Relaxed structures from a DFT study of interstitial H in amorphous In-Ga-Zn oxide (In:Ga:Zn = 1:3:2)

They can include metastable forms and reference structures, such as a clean host or a free molecule. Learned potentials proposed many of the starting structures, and made any amorphous part.

A periodic cell (Ga36HIn12O96Zn24, charge +1), relaxed in HSE06:
169
Lattice="12.8426 0 0 0 12.8426 0 0 0 12.8426" pbc="T T T"
In 2.034 3.131 0.032
Ga 5.973 8.038 0.036
Ga 10.272 12.135 0.216
O 7.118 1.329 0.326
Ga 6.027 2.84 0.302
O 6.386 9.907 0.348
In 3.471 6.449 0.446
Zn 10.066 7.736 0.383
O 4.13 8.583 0.386
In 8.932 2.55 0.458
Zn 0.071 5.976 0.526
O 7.403 4.011 0.612
Zn 12.034 2.874 0.69
O 0.814 12.102 0.7
O 10.429 3.837 0.932
O 2.267 1.388 1.204
O 1.599 6.964 1.15
O 0.638 4.158 1.292
O 11.238 6.532 1.326
Zn 8.063 10.236 1.337
In 4.381 10.543 1.302
O 4.632 2.962 1.419
In 7.341 5.925 1.356
O 9.751 9.339 1.415
Zn 1.059 8.683 1.527
Ga 7.043 0.36 1.903
O 6.52 7.687 1.941
O 10.864 11.965 1.94
O 5.241 12.48 1.953
Zn 4.048 1.195 2.076
Ga 10.488 5.134 2.238
O 9.064 1.47 2.343
O 4.049 5.83 2.318
O 2.557 10.24 2.428
Ga 1.08 11.34 2.364
O 12.725 9.913 2.451
Ga 10.933 10.139 2.503
Zn 1.088 1.65 2.741
O 11.977 1.912 2.681
O 7.771 11.66 2.69
O 8.779 5.503 2.811
Ga 10.666 0.699 2.855
Zn 4.899 4.174 2.869
Zn 0.625 4.854 3.108
O 5.069 9.82 3.249
O 6.728 1.574 3.322
O 1.243 12.688 3.571
Zn 5.875 8.066 3.695
Zn 5.994 11.43 3.726
O 11.514 4.731 3.758
O 3.572 1.74 3.922
Ga 3.206 6.206 3.863
O 1.401 6.404 3.933
O 1.13 3.157 4.037
O 6.326 4.847 4.115
Ga 8.451 1.799 4.176
O 10.281 10.22 4.208
Zn 8.896 11.562 4.45
Zn 12.047 2.97 4.53
Ga 8.147 4.991 4.513
In 3.337 9.741 4.487
O 10.011 0.455 4.578
O 3.716 4.509 4.583
Ga 2.652 0.15 4.725
O 3.952 7.628 4.764
O 4.451 12.287 4.759
O 8.995 3.402 4.895
O 11.764 7.579 4.896
In 5.511 1.247 4.967
O 1.371 9.344 5.112
Ga 2.627 3.064 5.174
Ga 0.742 7.623 5.152
Zn 10.962 5.857 5.321
O 6.941 8.345 5.378
O 7.199 11.388 5.357
Ga 10.861 9.039 5.475
O 9.052 6.25 5.554
Ga 5.361 4.556 5.723
O 7.575 1.343 5.795
O 2.445 11.481 5.895
O 2.234 1.36 6.038
O 4.925 2.796 6.224
Ga 6.482 9.903 6.235
O 4.651 10.01 6.221
Zn 11.073 0.338 6.388
Ga 0.812 10.721 6.439
O 11.998 2.241 6.451
Ga 8.271 7.625 6.472
O 7.004 4.658 6.709
O 1.46 7.007 6.735
Zn 3.469 7.225 6.727
O 9.532 8.932 6.744
O 12.007 9.798 6.677
O 1.842 3.716 6.828
O 11.96 5.112 6.821
Ga 4.154 11.722 6.763
Zn 8.073 3.009 6.864
O 4.506 5.588 7.018
O 12.75 12.332 7.025
O 5.39 0.245 7.071
Ga 1.027 2.058 7.213
O 9.598 12.222 7.219
In 7.565 12.641 7.281
Ga 11.331 3.599 7.649
Ga 0.508 5.85 7.83
Zn 10.252 10.534 7.778
Ga 5.299 1.927 7.865
O 7.009 10.56 7.885
O 9.554 3.5 8.069
Zn 3.24 4.418 8.099
O 7.404 7.545 8.129
O 1.295 10.114 8.225
O 7.081 1.908 8.349
In 6.312 5.773 8.3
O 3.876 8.218 8.337
Zn 12.612 8.892 8.385
O 3.724 11.493 8.548
Ga 3.025 9.804 8.715
O 1.053 1.403 8.911
O 4.111 2.846 8.894
O 12.352 7.1 8.882
O 1.812 5.336 9.035
In 0.136 12.244 9.107
O 12.171 3.714 9.242
O 11.555 10.364 9.298
In 7.066 9.22 9.452
Ga 9.114 4.128 9.735
O 4.776 5.81 9.676
O 11.5 0.886 9.825
O 7.477 5.055 9.972
Ga 4.336 7.597 10.055
O 8.496 0.161 10.151
O 5.32 0.671 10.19
Ga 12.779 2.271 10.151
Zn 7.097 1.628 10.296
O 8.892 9.998 10.258
O 10.021 5.6 10.359
O 3.653 9.69 10.449
Ga 11.578 6.555 10.463
Ga 4.232 2.096 10.553
In 4.502 11.652 10.551
Ga 9.956 1.145 10.684
Ga 1.828 5.756 10.787
O 6.022 8.043 10.823
Ga 10.639 9.727 10.763
O 6.4 10.836 10.809
O 8.923 2.699 10.911
O 1.118 12.055 10.941
Ga 8.065 11.5 11.042
Zn 8.401 6.414 11.052
Zn 5.688 5.024 11.164
O 2.88 7.235 11.159
O 5.617 3.075 11.364
O 0.118 5.877 11.437
O 10.849 8.036 11.363
O 2.816 1.636 11.532
O 0.223 2.455 11.941
Zn 2.651 9.067 11.941
O 2.847 4.768 12.009
O 11.263 10.995 11.997
Ga 0.265 10.989 12.169
H 6.382 10.312 12.27
Ga 2.179 0.127 12.479
O 10.325 1.046 12.529
O 0.892 9.354 12.495
O 3.597 11.741 12.487
O 5.56 6.144 12.744
O 8.201 7.2 12.703
O 8.562 11.612 12.782

A periodic cell (Ga36HIn12O96Zn24, charge +1), relaxed in r2SCAN:
169
Lattice="12.8426 0 0 0 12.8426 0 0 0 12.8426" pbc="T T T"
In 2.181 3.102 0.135
O 8.332 11.753 0.131
O 7.077 1.371 0.272
Ga 5.931 2.842 0.322
O 3.981 8.628 0.288
Ga 10.145 12.111 0.29
In 8.859 2.596 0.442
Zn 10.182 7.724 0.352
Zn 0.09 5.827 0.502
In 3.468 6.489 0.46
O 6.361 9.757 0.51
Zn 12.031 2.825 0.696
O 7.286 4.054 0.683
O 0.755 12.067 0.721
O 10.41 3.827 0.946
O 1.561 6.936 1.126
O 2.245 1.286 1.246
O 4.401 3.004 1.275
O 0.668 4.096 1.325
In 7.303 6.054 1.292
O 9.784 9.354 1.329
In 4.449 10.523 1.299
O 11.326 6.531 1.355
Zn 0.714 8.531 1.413
Ga 7.216 12.741 1.409
Zn 7.915 9.749 1.609
O 5.394 12.506 1.911
Zn 4.094 1.171 2.023
O 10.79 11.977 1.985
Ga 10.487 5.146 2.242
O 4.239 5.844 2.285
O 8.873 1.422 2.41
O 12.702 9.877 2.445
Ga 1.082 11.31 2.378
Ga 10.893 10.15 2.512
O 2.677 10.432 2.505
O 7.256 7.848 2.575
Zn 1.014 1.601 2.737
O 11.89 1.932 2.667
O 7.794 11.5 2.701
O 8.773 5.584 2.779
Ga 10.572 0.722 2.938
Zn 5.054 4.057 2.893
Zn 0.623 4.826 3.127
H 8.057 7.611 3.07
O 6.297 2.484 3.323
O 5.151 9.717 3.284
O 1.117 12.658 3.622
Zn 6.027 11.41 3.705
O 3.481 1.701 3.845
O 11.507 4.719 3.766
Ga 3.272 6.155 3.798
Ga 8.046 2.192 3.908
O 1.46 6.374 3.889
O 1.101 3.12 4.041
Zn 5.823 7.941 3.985
O 6.296 5.343 4.205
O 10.151 10.049 4.174
Zn 8.935 11.597 4.421
Zn 12.028 2.943 4.544
O 3.753 4.467 4.528
Ga 8.117 5.194 4.532
In 3.373 9.784 4.47
O 10.231 0.219 4.634
Ga 2.611 0.131 4.676
O 4.456 12.279 4.667
O 8.885 3.538 4.833
O 3.956 7.595 4.754
In 5.413 1.311 4.871
O 11.805 7.558 4.894
Ga 0.788 7.609 5.103
O 1.402 9.335 5.104
Ga 2.621 3.055 5.158
Zn 11.005 5.839 5.34
O 7.234 11.397 5.333
O 7.518 1.336 5.498
Ga 10.872 9.005 5.482
O 9.124 6.354 5.568
O 6.967 8.315 5.554
Ga 5.376 4.625 5.719
O 2.466 11.477 5.871
O 2.291 1.341 6.045
O 4.922 2.851 6.214
Ga 6.518 9.942 6.238
O 4.685 10.037 6.231
Zn 11.144 0.304 6.352
Ga 0.817 10.746 6.407
O 12.019 2.24 6.454
Ga 8.333 7.639 6.61
O 12 9.87 6.634
O 7.018 4.661 6.734
O 1.471 6.971 6.694
Zn 3.443 7.219 6.684
Ga 4.158 11.751 6.747
Zn 8.097 3.009 6.753
O 1.841 3.707 6.813
O 11.965 5.09 6.842
O 9.612 8.924 6.842
O 5.391 0.273 6.993
O 4.504 5.617 7.035
O 12.823 12.39 7.023
In 7.59 12.694 7.148
Ga 1.045 2.016 7.208
O 9.626 12.33 7.295
Ga 11.346 3.566 7.673
Zn 10.221 10.604 7.743
Ga 5.318 1.936 7.827
Ga 0.53 5.838 7.81
O 7.138 10.604 7.838
O 9.542 3.487 8.019
Zn 3.247 4.395 8.07
O 7.148 1.846 8.229
O 1.228 10.169 8.229
In 6.318 5.756 8.345
O 7.495 7.502 8.262
O 3.77 8.258 8.274
Zn 12.545 8.922 8.36
O 3.693 11.543 8.528
Ga 2.962 9.865 8.707
O 1.067 1.416 8.935
O 4.146 2.858 8.873
O 12.393 7.115 8.855
O 1.824 5.309 9.026
In 0.145 12.243 9.112
O 12.135 3.697 9.294
O 11.471 10.359 9.294
In 7.071 9.282 9.399
Ga 9.112 4.09 9.705
O 4.74 5.77 9.703
O 11.519 0.864 9.899
Ga 4.181 7.543 9.925
O 7.484 5.048 10.024
O 5.348 0.713 10.166
Zn 7.154 1.518 10.213
Ga 12.796 2.267 10.203
O 8.503 0.05 10.297
O 10.05 5.571 10.284
Ga 11.603 6.535 10.416
O 3.507 9.744 10.452
O 8.777 9.916 10.533
Ga 4.255 2.139 10.554
O 5.871 8.071 10.606
In 4.438 11.694 10.565
Ga 9.96 1.075 10.746
O 6.296 10.839 10.655
Ga 1.818 5.699 10.791
Ga 10.574 9.718 10.772
O 8.906 2.655 10.882
Zn 8.495 6.413 11.04
O 1.086 12.041 10.977
O 2.799 7.242 11.118
Zn 5.716 5.097 11.226
Ga 7.886 11.43 11.211
O 10.881 8.014 11.325
O 5.575 3.169 11.385
O 0.099 5.808 11.422
O 2.857 1.62 11.551
Zn 2.463 9.075 11.886
O 0.287 2.438 11.993
O 2.87 4.797 12.048
O 11.128 11.041 12.001
Ga 0.145 11.015 12.185
Ga 5.735 8.331 12.429
O 0.692 9.321 12.439
Ga 2.142 0.111 12.501
O 3.6 11.773 12.527
O 10.264 1.04 12.616
O 8.352 7.161 12.71
O 5.644 6.417 12.762

A periodic cell (Ga36HIn12O96Zn24, charge +1), relaxed in HSE06:
169
Lattice="12.8426 0 0 0 12.8426 0 0 0 12.8426" pbc="T T T"
In 2.161 3.105 0.114
O 8.307 11.731 0.097
O 7.083 1.369 0.32
Ga 5.942 2.841 0.331
O 3.968 8.617 0.283
Ga 10.112 12.103 0.292
Zn 10.189 7.729 0.361
In 8.862 2.582 0.497
Zn 0.099 5.843 0.502
In 3.466 6.484 0.475
O 6.335 9.747 0.516
Zn 12.037 2.845 0.71
O 7.296 4.048 0.69
O 0.771 12.069 0.718
O 10.406 3.829 0.948
O 1.567 6.957 1.117
O 2.24 1.304 1.225
O 4.418 2.998 1.283
O 0.675 4.108 1.325
In 7.319 6.046 1.275
O 9.779 9.362 1.331
In 4.419 10.503 1.293
Ga 7.138 12.671 1.344
O 11.324 6.524 1.357
Zn 0.737 8.563 1.405
Zn 7.901 9.729 1.605
O 5.343 12.474 1.877
Zn 4.079 1.18 2.022
O 10.762 11.984 1.982
Ga 10.486 5.145 2.244
O 4.227 5.839 2.291
O 12.697 9.898 2.439
Ga 1.088 11.315 2.374
O 8.934 1.496 2.452
Ga 10.891 10.161 2.507
O 2.662 10.403 2.501
O 7.246 7.825 2.567
Zn 1.037 1.607 2.744
O 11.916 1.925 2.674
O 7.765 11.513 2.672
O 8.77 5.582 2.777
Ga 10.589 0.731 2.944
Zn 5.041 4.048 2.905
Zn 0.62 4.831 3.132
H 8.043 7.587 3.06
O 6.297 2.477 3.336
O 5.13 9.714 3.28
O 1.149 12.659 3.61
Zn 6.011 11.402 3.699
O 11.5 4.721 3.771
Ga 3.275 6.151 3.809
O 3.479 1.705 3.85
Ga 8.043 2.199 3.921
O 1.467 6.381 3.888
O 1.11 3.131 4.045
Zn 5.82 7.947 3.985
O 6.296 5.332 4.23
O 10.153 10.04 4.164
Zn 8.934 11.595 4.391
Zn 12.044 2.947 4.545
O 3.753 4.468 4.541
Ga 8.116 5.198 4.527
In 3.368 9.772 4.469
O 10.254 0.193 4.627
Ga 2.622 0.134 4.682
O 4.464 12.3 4.664
O 3.954 7.592 4.758
In 5.414 1.318 4.871
O 8.861 3.546 4.857
O 11.815 7.563 4.912
Ga 0.797 7.607 5.108
O 1.414 9.33 5.117
Ga 2.622 3.054 5.163
O 7.238 11.391 5.315
Zn 11.005 5.848 5.351
O 7.513 1.325 5.494
O 6.974 8.326 5.545
Ga 10.881 9.015 5.479
O 9.115 6.351 5.572
Ga 5.377 4.623 5.737
O 2.473 11.479 5.87
O 2.278 1.341 6.039
O 4.923 2.845 6.211
Ga 6.519 9.947 6.225
O 4.69 10.047 6.207
Zn 11.14 0.296 6.356
Ga 0.828 10.745 6.422
O 12.023 2.246 6.461
Ga 8.334 7.649 6.602
O 12.006 9.874 6.629
O 1.475 6.958 6.692
Zn 3.446 7.208 6.695
Ga 4.162 11.748 6.746
Zn 8.102 3.019 6.766
O 1.852 3.693 6.818
O 7.001 4.65 6.768
O 9.619 8.923 6.832
O 11.968 5.095 6.853
O 5.391 0.268 6.992
O 4.505 5.608 7.05
O 12.817 12.376 7.044
In 7.588 12.688 7.118
Ga 1.044 2.018 7.209
O 9.613 12.326 7.292
Ga 11.349 3.571 7.677
Zn 10.219 10.603 7.745
Ga 5.324 1.934 7.813
Ga 0.53 5.847 7.819
O 7.129 10.601 7.825
O 9.55 3.491 8.031
Zn 3.247 4.377 8.08
O 7.145 1.824 8.216
O 7.482 7.51 8.245
O 1.242 10.159 8.224
O 3.783 8.264 8.274
In 6.327 5.76 8.353
Zn 12.547 8.935 8.36
O 3.714 11.532 8.527
Ga 2.97 9.864 8.707
O 1.051 1.418 8.931
O 4.164 2.837 8.881
O 12.399 7.125 8.858
O 1.821 5.303 9.032
In 0.13 12.264 9.119
O 12.14 3.693 9.291
O 11.471 10.364 9.297
In 7.062 9.28 9.38
Ga 9.119 4.092 9.715
O 4.763 5.778 9.705
O 11.517 0.871 9.922
Ga 4.19 7.54 9.918
O 7.498 5.062 10.027
O 5.359 0.7 10.216
Zn 7.168 1.498 10.187
Ga 12.793 2.271 10.203
O 8.521 0.048 10.297
O 10.067 5.571 10.278
Ga 11.609 6.546 10.415
O 3.503 9.751 10.449
O 8.781 9.911 10.491
Ga 4.269 2.129 10.564
O 5.868 8.088 10.604
O 6.304 10.833 10.632
In 4.45 11.68 10.562
Ga 9.957 1.088 10.761
Ga 1.819 5.706 10.792
Ga 10.575 9.723 10.77
O 8.903 2.655 10.876
Zn 8.524 6.419 11.036
O 1.06 12.056 10.975
O 2.808 7.239 11.101
Zn 5.727 5.097 11.226
Ga 7.897 11.419 11.17
O 10.873 8.019 11.319
O 5.561 3.175 11.407
O 0.106 5.832 11.42
O 2.851 1.628 11.542
Zn 2.454 9.059 11.867
O 0.278 2.461 11.989
O 11.116 11.041 12.008
O 2.851 4.811 12.066
Ga 0.133 11.033 12.188
Ga 5.716 8.327 12.425
O 0.692 9.345 12.434
Ga 2.149 0.113 12.489
O 3.593 11.765 12.507
O 10.231 1.03 12.627
O 8.37 7.144 12.714
O 5.647 6.422 12.77

A periodic cell (Ga36HIn12O96Zn24, charge +1), relaxed in r2SCAN:
169
Lattice="12.8426 0 0 0 12.8426 0 0 0 12.8426" pbc="T T T"
In 2.179 3.117 0.131
O 8.349 11.759 0.13
O 7.093 1.389 0.234
O 4.014 8.629 0.248
Ga 5.936 2.851 0.287
Ga 10.183 12.134 0.269
In 8.863 2.629 0.402
Zn 10.177 7.725 0.368
In 3.496 6.477 0.451
O 7.282 4.074 0.635
Zn 0.122 5.969 0.563
O 6.389 9.663 0.594
Zn 12.044 2.889 0.676
O 0.732 12.104 0.706
O 10.407 3.833 0.945
O 2.232 1.299 1.236
O 4.396 2.972 1.223
O 1.636 6.993 1.185
O 0.672 4.148 1.307
In 7.296 6.059 1.307
O 9.836 9.4 1.282
In 4.427 10.527 1.272
O 11.293 6.525 1.369
Zn 8.051 9.995 1.412
Ga 7.229 12.83 1.437
Zn 1.077 8.72 1.545
O 5.403 12.541 1.89
Zn 4.077 1.157 1.997
O 10.784 11.999 1.978
H 6.296 8.4 2.121
Ga 10.465 5.145 2.25
O 4.177 5.732 2.28
O 8.847 1.448 2.396
O 2.534 10.239 2.365
Ga 1.053 11.348 2.364
O 6.784 7.672 2.545
O 12.709 9.914 2.492
Ga 10.918 10.163 2.513
Zn 1.008 1.62 2.726
O 11.886 1.948 2.667
O 7.809 11.568 2.693
O 8.743 5.538 2.784
Ga 10.557 0.745 2.923
Zn 4.969 3.991 2.882
Zn 0.588 4.816 3.122
O 5.085 9.786 3.199
O 6.292 2.549 3.334
O 1.158 12.677 3.598
Zn 6.036 11.384 3.684
O 3.49 1.718 3.829
O 11.484 4.705 3.776
Ga 3.228 6.11 3.787
Ga 8.041 2.217 3.91
O 1.428 6.343 3.918
O 1.098 3.123 4.043
Zn 5.873 7.464 4.234
O 10.162 10.078 4.168
O 6.302 5.419 4.32
In 3.39 9.712 4.415
Zn 8.94 11.612 4.425
Ga 8.144 5.222 4.544
O 10.227 0.249 4.625
Zn 12.023 2.933 4.551
O 3.761 4.453 4.555
O 4.459 12.286 4.649
Ga 2.63 0.14 4.675
O 3.936 7.536 4.758
In 5.418 1.307 4.851
O 8.859 3.544 4.874
O 11.794 7.554 4.892
Ga 0.773 7.599 5.116
O 1.436 9.306 5.101
Ga 2.615 3.054 5.165
O 7.237 11.341 5.315
Zn 11.017 5.833 5.35
O 7.51 1.296 5.456
Ga 10.866 9.011 5.462
O 9.145 6.322 5.637
O 6.938 8.227 5.675
Ga 5.372 4.591 5.77
O 2.464 11.473 5.841
O 2.287 1.343 6.039
O 4.917 2.819 6.217
Ga 6.504 9.902 6.226
O 4.673 10.009 6.184
Zn 11.145 0.302 6.342
Ga 0.832 10.735 6.394
O 12.021 2.235 6.461
O 12.02 9.848 6.615
O 1.446 6.972 6.717
Zn 3.411 7.191 6.695
Ga 8.374 7.62 6.674
Ga 4.162 11.725 6.708
Zn 8.097 2.999 6.776
O 1.841 3.708 6.822
O 6.997 4.621 6.801
O 9.615 8.946 6.831
O 11.967 5.08 6.85
O 5.396 0.247 6.973
O 12.816 12.373 7.016
O 4.498 5.613 7.055
In 7.578 12.666 7.127
Ga 1.048 2.018 7.212
O 9.62 12.314 7.268
Ga 11.347 3.558 7.681
Zn 10.257 10.608 7.732
Ga 5.313 1.899 7.826
Ga 0.52 5.823 7.831
O 7.085 10.595 7.836
O 9.547 3.483 8.037
Zn 3.249 4.391 8.091
O 7.149 1.819 8.211
O 1.24 10.158 8.214
O 7.575 7.48 8.344
O 3.787 8.246 8.264
Zn 12.564 8.905 8.345
In 6.33 5.772 8.368
O 3.712 11.526 8.496
Ga 2.977 9.853 8.684
O 1.073 1.406 8.933
O 4.137 2.835 8.858
O 12.391 7.108 8.873
O 1.815 5.293 9.042
In 0.151 12.234 9.103
O 12.147 3.698 9.297
O 11.493 10.352 9.282
In 7.082 9.29 9.408
Ga 9.122 4.114 9.713
O 4.738 5.753 9.704
O 11.52 0.866 9.883
Ga 4.184 7.525 9.916
O 7.492 5.054 10.044
O 5.339 0.698 10.13
Zn 7.137 1.56 10.209
Ga 12.804 2.261 10.2
O 8.488 0.085 10.284
O 10.059 5.582 10.315
Ga 11.61 6.549 10.447
O 3.515 9.749 10.433
Ga 4.244 2.121 10.537
O 8.791 9.957 10.516
In 4.441 11.684 10.546
O 5.878 8.065 10.585
Ga 9.96 1.093 10.724
O 6.298 10.819 10.722
Ga 1.807 5.7 10.803
Ga 10.586 9.73 10.765
O 8.916 2.673 10.88
Zn 8.495 6.436 11.05
O 1.098 12.034 10.965
O 2.794 7.243 11.099
Zn 5.728 5.075 11.219
Ga 7.894 11.466 11.192
O 5.604 3.134 11.335
O 10.873 8.03 11.334
O 2.849 1.627 11.542
O 0.107 5.847 11.471
Zn 2.475 9.068 11.857
O 0.291 2.44 11.989
O 2.882 4.797 12.035
O 11.153 11.061 11.975
Ga 0.167 11.004 12.184
Ga 5.766 8.299 12.408
Ga 2.131 0.124 12.485
O 0.744 9.336 12.5
O 3.6 11.787 12.521
O 10.26 1.054 12.594
O 5.627 6.389 12.726
O 8.328 7.194 12.718

A periodic cell (Ga36HIn12O96Zn24, charge +1), relaxed in HSE06:
169
Lattice="12.8426 0 0 0 12.8426 0 0 0 12.8426" pbc="T T T"
In 2.157 3.116 0.106
O 8.321 11.736 0.101
O 3.997 8.618 0.244
O 7.097 1.391 0.279
Ga 5.945 2.856 0.296
Ga 10.149 12.127 0.274
Zn 10.19 7.733 0.381
In 8.864 2.617 0.458
In 3.491 6.469 0.465
O 7.289 4.071 0.649
Zn 0.129 5.972 0.556
O 6.365 9.649 0.595
Zn 12.048 2.905 0.688
O 0.744 12.104 0.702
O 10.404 3.838 0.947
O 2.223 1.313 1.212
O 4.405 2.96 1.222
O 1.637 7.007 1.168
O 0.678 4.153 1.307
In 7.306 6.057 1.302
O 9.829 9.408 1.29
In 4.396 10.507 1.264
O 11.298 6.519 1.374
Zn 8.034 9.976 1.41
Ga 7.146 12.758 1.367
Zn 1.085 8.738 1.53
O 5.347 12.505 1.845
Zn 4.057 1.16 1.988
O 10.755 12.006 1.977
H 6.267 8.374 2.115
Ga 10.466 5.146 2.252
O 4.162 5.721 2.286
O 8.907 1.522 2.434
O 2.522 10.225 2.359
Ga 1.056 11.349 2.357
O 6.758 7.652 2.534
O 12.7 9.931 2.483
Ga 10.914 10.175 2.512
Zn 1.029 1.624 2.732
O 11.91 1.941 2.675
O 7.779 11.587 2.664
O 8.743 5.538 2.786
Ga 10.57 0.757 2.927
Zn 4.932 3.965 2.887
Zn 0.588 4.822 3.126
O 5.059 9.792 3.188
O 6.289 2.55 3.347
O 1.194 12.675 3.583
Zn 6.021 11.377 3.681
O 3.492 1.722 3.828
O 11.48 4.71 3.78
Ga 3.236 6.106 3.799
Ga 8.037 2.226 3.918
O 1.44 6.351 3.914
O 1.108 3.133 4.044
Zn 5.885 7.449 4.248
O 10.158 10.068 4.161
O 6.311 5.426 4.36
In 3.393 9.695 4.417
Zn 8.94 11.614 4.399
Zn 12.039 2.937 4.548
Ga 8.15 5.226 4.544
O 10.251 0.225 4.617
O 3.764 4.45 4.567
O 4.472 12.309 4.647
Ga 2.645 0.14 4.676
O 3.943 7.53 4.763
In 5.42 1.318 4.85
O 8.833 3.55 4.896
O 11.809 7.564 4.908
Ga 0.786 7.601 5.117
O 1.454 9.305 5.108
Ga 2.614 3.051 5.169
O 7.243 11.338 5.298
O 7.503 1.285 5.445
Zn 11.024 5.845 5.36
Ga 10.88 9.024 5.46
O 9.143 6.319 5.647
O 6.965 8.248 5.655
Ga 5.375 4.59 5.789
O 2.477 11.476 5.841
O 2.275 1.34 6.027
O 4.921 2.814 6.214
Ga 6.512 9.908 6.214
O 4.686 10.02 6.162
Zn 11.142 0.296 6.345
Ga 0.847 10.742 6.408
O 12.024 2.241 6.466
O 12.031 9.864 6.606
O 1.45 6.964 6.713
Zn 3.415 7.179 6.707
Ga 8.381 7.63 6.667
Ga 4.171 11.722 6.708
Zn 8.107 3.01 6.792
O 1.851 3.686 6.825
O 6.978 4.604 6.841
O 9.637 8.936 6.833
O 11.973 5.088 6.863
O 5.399 0.243 6.977
O 12.818 12.37 7.036
O 4.496 5.602 7.07
In 7.577 12.663 7.097
Ga 1.045 2.01 7.207
O 9.607 12.313 7.266
Ga 11.353 3.565 7.685
Zn 10.245 10.608 7.737
Ga 5.323 1.9 7.812
Ga 0.518 5.841 7.841
O 7.094 10.588 7.822
O 9.558 3.488 8.052
Zn 3.244 4.368 8.097
O 7.151 1.798 8.2
O 1.254 10.152 8.208
O 7.554 7.489 8.321
O 3.797 8.251 8.265
Zn 12.561 8.925 8.341
In 6.339 5.772 8.381
O 3.736 11.512 8.495
Ga 2.983 9.853 8.685
O 1.055 1.409 8.928
O 4.156 2.814 8.866
O 12.396 7.125 8.876
O 1.812 5.292 9.043
In 0.131 12.255 9.112
O 12.148 3.696 9.296
O 11.488 10.362 9.285
In 7.074 9.287 9.39
Ga 9.132 4.114 9.726
O 4.76 5.765 9.707
O 11.516 0.874 9.907
Ga 4.192 7.526 9.911
O 7.509 5.067 10.053
O 5.352 0.685 10.182
Zn 7.152 1.536 10.187
Ga 12.799 2.267 10.198
O 8.509 0.081 10.29
O 10.076 5.581 10.31
Ga 11.614 6.563 10.445
O 3.508 9.755 10.43
Ga 4.26 2.111 10.548
O 8.794 9.947 10.48
In 4.451 11.67 10.544
O 5.874 8.083 10.585
Ga 9.958 1.107 10.745
O 6.306 10.817 10.691
Ga 1.809 5.707 10.8
Ga 10.584 9.734 10.763
O 8.912 2.674 10.883
O 1.068 12.046 10.962
Zn 8.527 6.431 11.063
O 2.802 7.24 11.082
Zn 5.739 5.077 11.221
Ga 7.904 11.451 11.155
O 10.867 8.037 11.33
O 5.591 3.142 11.357
O 2.842 1.63 11.53
O 0.113 5.868 11.462
Zn 2.461 9.052 11.84
O 0.282 2.462 11.982
O 11.136 11.061 11.983
O 2.861 4.808 12.05
Ga 0.152 11.019 12.187
Ga 5.741 8.294 12.406
Ga 2.134 0.122 12.47
O 0.739 9.357 12.49
O 3.588 11.774 12.5
O 10.23 1.045 12.609
O 5.624 6.394 12.733
O 8.35 7.172 12.735
